Relaxed structures from a DFT study of these cases:
- an inhibitor layer of aniline (bound by aniline + OH* → C6H6N* + H2O) on hydroxylated wurtzite ZnO(0001), with 5.6 bridging OH per nm²
- a full inhibitor layer of aniline (bound by aniline + OH* → C6H6N* + H2O) on hydroxylated wurtzite ZnO(0001), with 5.6 bridging OH per nm²

They can include metastable forms and reference structures, such as a clean host or a free molecule. Learned potentials proposed many of the starting structures, and made any amorphous part.

A slab (H16O72Zn64), relaxed in r2SCAN+rVV10 with the first 72 atoms held:
152
Lattice="12.9027 0 0 -6.4513 11.174 0 0 0 30" pbc="T T F"
H -0.041 1.796 6
H 6.411 1.796 6
H -1.653 4.59 6
H 4.798 4.59 6
H -3.266 7.383 6
H 3.185 7.383 6
H -4.879 10.177 6
H 1.572 10.177 6
O -0.044 1.796 6.964
O 3.194 1.811 6.997
O 6.407 1.796 6.964
O 9.645 1.811 6.997
O -1.657 4.589 6.964
O 1.581 4.605 6.997
O 4.794 4.589 6.964
O 8.033 4.605 6.997
O -3.27 7.383 6.964
O -0.032 7.398 6.997
O 3.182 7.383 6.964
O 6.42 7.398 6.997
O -4.883 10.176 6.964
O -1.644 10.192 6.997
O 1.569 10.176 6.964
O 4.807 10.192 6.997
Zn 4.696 0.817 7.592
Zn 11.148 0.817 7.592
Zn 1.662 0.919 7.625
Zn 8.113 0.919 7.625
Zn 3.084 3.61 7.592
Zn 9.535 3.61 7.592
Zn 0.049 3.712 7.625
Zn 6.5 3.712 7.625
Zn 1.471 6.404 7.592
Zn 7.922 6.404 7.592
Zn -1.564 6.506 7.625
Zn 4.887 6.506 7.625
Zn -0.142 9.197 7.592
Zn 6.309 9.197 7.592
Zn -3.177 9.299 7.625
Zn 3.275 9.299 7.625
O 1.54 0.836 9.559
O 7.991 0.836 9.559
O 4.808 0.884 9.586
O 11.26 0.884 9.586
O -0.073 3.629 9.559
O 6.379 3.629 9.559
O 3.196 3.677 9.586
O 9.647 3.677 9.586
O -1.686 6.423 9.559
O 4.766 6.423 9.559
O 1.583 6.471 9.586
O 8.034 6.471 9.586
O -3.298 9.216 9.559
O 3.153 9.216 9.559
O -0.03 9.264 9.586
O 6.421 9.264 9.586
Zn 3.163 1.796 10.166
Zn 9.615 1.796 10.166
Zn 1.551 4.59 10.166
Zn 8.002 4.59 10.166
Zn -0.062 7.383 10.166
Zn 6.389 7.383 10.166
Zn -1.675 10.177 10.166
Zn 4.776 10.177 10.166
Zn -0.034 1.787 10.272
Zn 6.417 1.787 10.272
Zn -1.647 4.58 10.272
Zn 4.804 4.58 10.272
Zn -3.26 7.374 10.272
Zn 3.191 7.374 10.272
Zn -4.873 10.168 10.272
Zn 1.578 10.168 10.272
O 3.118 1.762 12.127
O 9.57 1.762 12.127
O 1.505 4.555 12.127
O 7.957 4.555 12.127
O -0.107 7.349 12.127
O 6.344 7.349 12.127
O -1.72 10.143 12.127
O 4.731 10.143 12.127
O -0.019 1.807 12.23
O 6.433 1.807 12.23
O -1.632 4.601 12.23
O 4.82 4.601 12.23
O -3.244 7.394 12.23
O 3.207 7.394 12.23
O -4.857 10.188 12.23
O 1.594 10.188 12.23
Zn 4.769 0.853 12.676
Zn 11.221 0.853 12.676
Zn 3.156 3.646 12.676
Zn 9.608 3.646 12.676
Zn 1.544 6.44 12.676
Zn 7.995 6.44 12.676
Zn -0.069 9.233 12.676
Zn 6.382 9.233 12.676
Zn 1.561 0.857 12.958
Zn 8.012 0.857 12.958
Zn -0.052 3.651 12.958
Zn 6.399 3.651 12.958
Zn -1.665 6.444 12.958
Zn 4.786 6.444 12.958
Zn -3.278 9.238 12.958
Zn 3.174 9.238 12.958
O 4.749 0.841 14.602
O 11.201 0.841 14.602
O 3.136 3.634 14.602
O 9.588 3.634 14.602
O 1.524 6.428 14.602
O 7.975 6.428 14.602
O -0.089 9.221 14.602
O 6.362 9.221 14.602
O 1.575 0.867 14.966
O 8.026 0.867 14.966
O -0.038 3.66 14.966
O 6.413 3.66 14.966
O -1.651 6.454 14.966
O 4.8 6.454 14.966
O -3.264 9.247 14.966
O 3.187 9.247 14.966
Zn 3.233 1.828 15.306
Zn 9.684 1.828 15.306
Zn 1.62 4.621 15.306
Zn 8.072 4.621 15.306
Zn 0.007 7.415 15.306
Zn 6.459 7.415 15.306
Zn -1.605 10.208 15.306
Zn 4.846 10.208 15.306
Zn -0.204 1.703 15.567
Zn 6.247 1.703 15.567
Zn -1.817 4.497 15.567
Zn 4.634 4.497 15.567
Zn -3.43 7.29 15.567
Zn 3.022 7.29 15.567
Zn -5.043 10.084 15.567
Zn 1.409 10.084 15.567
O 4.585 2.609 16.697
O 11.037 2.609 16.697
O 2.973 5.403 16.697
O 9.424 5.403 16.697
O 1.36 8.197 16.697
O 7.811 8.197 16.697
O -0.253 10.99 16.697
O 6.198 10.99 16.697
H 4.47 2.546 17.649
H 10.921 2.546 17.649
H 2.857 5.34 17.649
H 9.308 5.34 17.649
H 1.244 8.133 17.649
H 7.695 8.133 17.649
H -0.369 10.927 17.649
H 6.082 10.927 17.649

A slab (H16O72Zn64), relaxed in r2SCAN+rVV10 with the first 72 atoms held:
152
Lattice="12.9027 0 0 -6.4513 11.174 0 0 0 30" pbc="T T F"
H -0.041 1.796 6
H 6.411 1.796 6
H -1.653 4.59 6
H 4.798 4.59 6
H -3.266 7.383 6
H 3.185 7.383 6
H -4.879 10.177 6
H 1.572 10.177 6
O -0.044 1.796 6.964
O 3.194 1.811 6.997
O 6.407 1.796 6.964
O 9.645 1.811 6.997
O -1.657 4.589 6.964
O 1.581 4.605 6.997
O 4.794 4.589 6.964
O 8.033 4.605 6.997
O -3.27 7.383 6.964
O -0.032 7.398 6.997
O 3.182 7.383 6.964
O 6.42 7.398 6.997
O -4.883 10.176 6.964
O -1.644 10.192 6.997
O 1.569 10.176 6.964
O 4.807 10.192 6.997
Zn 4.696 0.817 7.592
Zn 11.148 0.817 7.592
Zn 1.662 0.919 7.625
Zn 8.113 0.919 7.625
Zn 3.084 3.61 7.592
Zn 9.535 3.61 7.592
Zn 0.049 3.712 7.625
Zn 6.5 3.712 7.625
Zn 1.471 6.404 7.592
Zn 7.922 6.404 7.592
Zn -1.564 6.506 7.625
Zn 4.887 6.506 7.625
Zn -0.142 9.197 7.592
Zn 6.309 9.197 7.592
Zn -3.177 9.299 7.625
Zn 3.275 9.299 7.625
O 1.54 0.836 9.559
O 7.991 0.836 9.559
O 4.808 0.884 9.586
O 11.26 0.884 9.586
O -0.073 3.629 9.559
O 6.379 3.629 9.559
O 3.196 3.677 9.586
O 9.647 3.677 9.586
O -1.686 6.423 9.559
O 4.766 6.423 9.559
O 1.583 6.471 9.586
O 8.034 6.471 9.586
O -3.298 9.216 9.559
O 3.153 9.216 9.559
O -0.03 9.264 9.586
O 6.421 9.264 9.586
Zn 3.163 1.796 10.166
Zn 9.615 1.796 10.166
Zn 1.551 4.59 10.166
Zn 8.002 4.59 10.166
Zn -0.062 7.383 10.166
Zn 6.389 7.383 10.166
Zn -1.675 10.177 10.166
Zn 4.776 10.177 10.166
Zn -0.034 1.787 10.272
Zn 6.417 1.787 10.272
Zn -1.647 4.58 10.272
Zn 4.804 4.58 10.272
Zn -3.26 7.374 10.272
Zn 3.191 7.374 10.272
Zn -4.873 10.168 10.272
Zn 1.578 10.168 10.272
O 3.12 1.757 12.127
O 9.567 1.765 12.127
O 1.507 4.552 12.127
O 7.954 4.558 12.127
O -0.106 7.345 12.127
O 6.342 7.352 12.127
O -1.719 10.138 12.127
O 4.728 10.145 12.127
O -0.018 1.804 12.231
O 6.43 1.812 12.231
O -1.631 4.598 12.231
O 4.817 4.605 12.23
O -3.243 7.391 12.23
O 3.204 7.399 12.23
O -4.856 10.184 12.23
O 1.591 10.192 12.23
Zn 4.771 0.849 12.676
Zn 11.218 0.855 12.676
Zn 3.159 3.642 12.675
Zn 9.606 3.649 12.676
Zn 1.546 6.437 12.675
Zn 7.993 6.443 12.676
Zn -0.068 9.23 12.676
Zn 6.38 9.236 12.676
Zn 1.562 0.853 12.959
Zn 8.009 0.861 12.959
Zn -0.051 3.647 12.959
Zn 6.396 3.656 12.96
Zn -1.664 6.441 12.96
Zn 4.783 6.449 12.96
Zn -3.276 9.235 12.96
Zn 3.17 9.242 12.961
O 4.758 0.824 14.602
O 11.195 0.849 14.602
O 3.146 3.616 14.601
O 9.582 3.643 14.602
O 1.532 6.412 14.603
O 7.97 6.436 14.602
O -0.081 9.206 14.602
O 6.357 9.231 14.602
O 1.578 0.858 14.968
O 8.019 0.877 14.968
O -0.035 3.652 14.968
O 6.406 3.671 14.969
O -1.647 6.447 14.968
O 4.795 6.466 14.967
O -3.26 9.24 14.968
O 3.181 9.256 14.969
Zn 3.241 1.811 15.308
Zn 9.679 1.836 15.308
Zn 1.629 4.605 15.302
Zn 8.067 4.629 15.308
Zn 0.017 7.4 15.308
Zn 6.455 7.424 15.305
Zn -1.597 10.193 15.308
Zn 4.841 10.216 15.308
Zn -0.203 1.699 15.567
Zn 6.245 1.706 15.566
Zn -1.815 4.494 15.566
Zn 4.631 4.499 15.569
Zn -3.429 7.287 15.569
Zn 3.021 7.291 15.569
Zn -5.042 10.08 15.568
Zn 1.406 10.084 15.569
O 4.596 2.58 16.701
O 11.028 2.62 16.7
O 2.992 5.376 16.694
O 9.416 5.415 16.699
O 1.373 8.17 16.699
O 7.804 8.208 16.698
O -0.239 10.963 16.701
O 6.189 11.001 16.7
H 2.899 5.28 17.645
H 7.679 8.16 17.65
H 4.503 2.479 17.652
H 10.901 2.574 17.651
H 9.292 5.365 17.65
H 1.266 8.095 17.65
H -0.337 10.871 17.652
H 6.063 10.955 17.651

A slab (C36H46N6O66Zn64), relaxed in r2SCAN+rVV10 with the first 72 atoms held:
218
Lattice="12.9027 0 0 -6.4513 11.174 0 0 0 30" pbc="T T F"
H -0.041 1.796 6
H 6.411 1.796 6
H -1.653 4.59 6
H 4.798 4.59 6
H -3.266 7.383 6
H 3.185 7.383 6
H -4.879 10.177 6
H 1.572 10.177 6
O -0.044 1.796 6.964
O 3.194 1.811 6.997
O 6.407 1.796 6.964
O 9.645 1.811 6.997
O -1.657 4.589 6.964
O 1.581 4.605 6.997
O 4.794 4.589 6.964
O 8.033 4.605 6.997
O -3.27 7.383 6.964
O -0.032 7.398 6.997
O 3.182 7.383 6.964
O 6.42 7.398 6.997
O -4.883 10.176 6.964
O -1.644 10.192 6.997
O 1.569 10.176 6.964
O 4.807 10.192 6.997
Zn 4.696 0.817 7.592
Zn 11.148 0.817 7.592
Zn 1.662 0.919 7.625
Zn 8.113 0.919 7.625
Zn 3.084 3.61 7.592
Zn 9.535 3.61 7.592
Zn 0.049 3.712 7.625
Zn 6.5 3.712 7.625
Zn 1.471 6.404 7.592
Zn 7.922 6.404 7.592
Zn -1.564 6.506 7.625
Zn 4.887 6.506 7.625
Zn -0.142 9.197 7.592
Zn 6.309 9.197 7.592
Zn -3.177 9.299 7.625
Zn 3.275 9.299 7.625
O 1.54 0.836 9.559
O 7.991 0.836 9.559
O 4.808 0.884 9.586
O 11.26 0.884 9.586
O -0.073 3.629 9.559
O 6.379 3.629 9.559
O 3.196 3.677 9.586
O 9.647 3.677 9.586
O -1.686 6.423 9.559
O 4.766 6.423 9.559
O 1.583 6.471 9.586
O 8.034 6.471 9.586
O -3.298 9.216 9.559
O 3.153 9.216 9.559
O -0.03 9.264 9.586
O 6.421 9.264 9.586
Zn 3.163 1.796 10.166
Zn 9.615 1.796 10.166
Zn 1.551 4.59 10.166
Zn 8.002 4.59 10.166
Zn -0.062 7.383 10.166
Zn 6.389 7.383 10.166
Zn -1.675 10.177 10.166
Zn 4.776 10.177 10.166
Zn -0.034 1.787 10.272
Zn 6.417 1.787 10.272
Zn -1.647 4.58 10.272
Zn 4.804 4.58 10.272
Zn -3.26 7.374 10.272
Zn 3.191 7.374 10.272
Zn -4.873 10.168 10.272
Zn 1.578 10.168 10.272
O 9.557 1.812 12.093
O 1.491 4.612 12.149
O -0.036 7.348 12.14
O 6.346 7.411 12.148
O 4.831 10.214 12.133
O -0.017 1.813 12.224
O 3.179 1.789 12.166
O 6.402 1.804 12.216
O 4.778 4.527 12.211
O -1.675 4.567 12.214
O 7.956 4.608 12.162
O -3.279 7.361 12.227
O 3.256 7.385 12.196
O 1.589 10.085 12.191
O -4.857 10.187 12.232
O -1.66 10.151 12.211
Zn 8.02 0.8 12.74
Zn 11.189 0.916 12.707
Zn 4.787 0.872 12.813
Zn 9.576 3.65 12.77
Zn 3.094 3.671 12.789
Zn -1.629 6.435 12.823
Zn 1.619 6.475 12.795
Zn 7.94 6.476 12.787
Zn -0.029 9.179 12.823
Zn 3.262 9.251 12.825
Zn 1.588 0.878 12.897
Zn -0.064 3.665 12.923
Zn 6.398 3.656 12.914
Zn 4.814 6.383 12.871
Zn -3.286 9.215 12.874
Zn 6.404 9.256 12.855
O 7.985 0.618 14.634
O 11.018 1.092 14.616
O 9.508 3.644 14.719
O 2.916 3.731 14.733
O 1.815 6.638 14.726
O 4.868 0.846 14.834
O 4.825 6.175 14.807
O -1.596 6.449 14.773
O 7.832 6.58 14.753
O -0.035 9.104 14.824
O 3.407 9.328 14.757
O 6.456 9.317 14.821
O 1.624 0.936 14.869
O 6.41 3.63 14.908
O -0.163 3.657 14.901
O -3.255 9.15 14.889
Zn -1.622 10.123 15.137
Zn -0.159 1.726 15.392
Zn 6.578 1.718 15.443
Zn 9.384 1.816 15.418
Zn 8.005 4.716 15.381
Zn -3.302 7.242 15.388
Zn 1.665 10.018 15.436
Zn 4.891 10.46 15.353
Zn 3.229 1.875 15.464
Zn 4.634 4.354 15.513
Zn -1.859 4.613 15.486
Zn 1.433 4.777 15.457
Zn 0.072 7.247 15.474
Zn 6.231 7.432 15.497
Zn 3.439 7.48 15.454
Zn -4.846 10.211 15.589
O 9.455 5.592 16.593
O 12.132 0.429 16.803
N 7.947 1.789 16.992
N 4.22 2.8 16.984
N 0.592 5.865 16.969
N 4.832 7.912 16.955
H -0.488 3.396 17.106
H 5.06 8.9 17.071
H -0.559 10.661 17.141
H 8.117 0.809 17.232
H 5.153 2.425 17.153
H 8.288 7.96 17.241
H 12.877 0.034 17.292
N 1.881 9.65 17.31
H 6.876 4.241 17.351
H 1.628 3.264 17.463
H 1.267 6.429 17.485
N -4.604 10.585 17.471
H 9.527 5.566 17.555
H 3.498 5.681 17.611
H 2.775 9.308 17.64
H 1.932 0.37 17.797
C -0.932 4.116 17.782
C -0.377 5.403 17.884
C -0.344 10.18 18.1
C 7.738 2.459 18.212
C 3.561 2.716 18.23
C 2.19 2.971 18.347
C 7.169 3.739 18.272
C 4.598 7.424 18.258
C -4.61 8.312 18.274
C 0.946 9.649 18.309
C 3.86 6.253 18.468
C -4.621 9.697 18.513
H 10.619 2.659 18.589
C -1.905 3.672 18.681
C -0.83 6.229 18.921
H -2.276 10.618 18.897
H -0.42 7.228 19.02
H 8.311 6.338 19.088
C -1.301 10.196 19.103
H 5.625 9.04 19.241
H 5.3 2.058 19.315
C 8.302 7.397 19.311
H 8.437 0.819 19.418
C 8.014 1.819 19.432
C 4.249 2.312 19.383
C 5.036 8.138 19.38
C 6.855 4.338 19.485
H 6.361 5.302 19.492
C 1.541 2.872 19.572
H 0.481 3.085 19.633
C 1.227 9.156 19.602
C -2.343 4.502 19.698
C -1.783 5.778 19.818
C 3.562 5.817 19.753
H 2.212 8.743 19.802
H 2.978 4.918 19.89
C -4.658 10.11 19.861
H 1.776 -0.001 20.079
H 9.802 4.163 20.392
C -1.008 9.698 20.368
C 3.601 2.214 20.604
C 7.708 2.423 20.643
H -2.11 6.443 20.608
C 8.281 7.818 20.635
C 0.269 9.19 20.604
C 2.245 2.506 20.714
C 7.126 3.687 20.681
C 4.742 7.697 20.662
C 4.001 6.536 20.858
C -4.66 9.186 20.893
H -1.761 9.709 21.145
H 8.273 7.096 21.443
H 4.168 1.898 21.472
H 5.101 8.27 21.509
H 7.913 1.888 21.564
H 6.861 4.15 21.624
H 0.523 8.8 21.584
H 1.737 2.431 21.668
H 3.762 6.194 21.858
H -4.689 9.543 21.918
